Relaxed structures: In0.3125Ga0.6875As0.1875Sb0.8125/In0.3125Al0.6875As0.3125Sb0.6875 on GaSb(001)

Each layer is strained to the substrate's lattice, and an alloy is one quasirandom cell.

A superlattice of the two layers (Al17As10Ga15In16Sb38), relaxed in r2SCAN:
96
Lattice="8.6394 0 0 0 8.6394 0 0 0 36.9989" pbc="T T T"
Ga 8.564 4.361 0.828
In 0.07 8.639 0.805
In 4.243 8.596 0.791
In 4.407 4.358 0.861
As 6.591 4.405 2.325
Sb 2.069 4.338 2.421
Sb 6.476 8.563 2.396
Sb 2.158 0.002 2.62
Ga 6.508 6.375 3.824
In 6.517 2.269 3.877
Ga 2.135 2.235 4.037
Ga 2.144 6.422 4.035
Sb 4.395 6.417 5.423
Sb 4.289 2.208 5.539
Sb 8.572 6.435 5.46
Sb 0.04 2.194 5.62
Ga 4.356 8.6 6.939
Ga 8.621 8.577 6.989
Ga 4.437 4.348 7.054
Ga 8.526 4.377 7.099
Sb 2.18 4.429 8.426
As 6.463 4.352 8.506
Sb 2.176 8.517 8.455
Sb 6.482 8.633 8.52
Ga 6.497 2.289 9.898
In 2.129 2.183 10.016
Ga 6.414 6.38 9.979
Ga 2.25 6.436 10.066
As 4.349 6.423 11.377
Sb 4.448 2.188 11.502
Sb 8.634 6.361 11.486
Sb 8.5 2.309 11.605
In 4.358 8.492 12.984
In 4.396 4.443 13.113
In 8.608 8.615 13.086
Ga 8.551 4.385 13.237
Sb 2.192 -0.001 14.735
Sb 2.109 4.334 14.739
As 6.531 4.463 14.666
Sb 6.452 8.507 14.769
In 6.45 2.283 16.152
Ga 6.488 6.356 16.245
Ga 2.193 2.153 16.261
Ga 2.17 6.496 16.254
Sb 0.011 6.409 17.743
Sb 0.058 2.203 17.782
Sb 4.326 6.467 17.786
Sb 4.27 2.135 17.876
Al 0.043 4.32 19.323
Al 4.282 4.328 19.324
Al 4.398 8.595 19.421
In 8.578 8.609 19.441
Sb 6.478 4.393 20.772
Sb 2.164 4.319 20.896
As 6.377 8.551 20.906
Sb 2.256 0.005 21.035
Al 6.44 6.54 22.337
In 6.453 2.103 22.383
Al 2.171 2.223 22.518
Al 2.174 6.425 22.479
Sb 8.591 6.381 23.891
Sb 4.348 6.378 23.968
Sb 0.031 2.261 24.063
Sb 4.276 2.273 24.099
Al 8.533 4.392 25.65
In 0.033 8.577 25.562
In 4.278 8.605 25.619
Al 4.425 4.371 25.691
Sb 2.154 4.357 27.14
As 6.486 4.457 27.075
Sb 6.498 8.53 27.241
Sb 2.129 8.614 27.352
In 6.537 2.3 28.606
Al 2.064 2.214 28.73
Al 6.475 6.344 28.702
Al 2.169 6.428 28.805
As 8.62 6.351 30.018
As 0.047 2.263 30.125
As 4.343 6.452 30.106
Sb 4.262 2.157 30.222
Al 0.015 4.341 31.449
In 8.581 8.591 31.489
Al 4.308 4.448 31.554
Al 4.404 8.483 31.599
Sb 2.13 4.355 33.042
Sb 6.511 4.414 32.984
As 6.425 8.518 33.025
Sb 2.213 8.612 33.141
In 6.473 2.072 34.51
Al 6.506 6.563 34.531
Al 2.143 2.212 34.601
Al 2.119 6.438 34.647
Sb 4.339 6.458 36.05
Sb 4.249 2.177 36.158
Sb 0.045 2.26 36.212
Sb 8.608 6.416 36.162
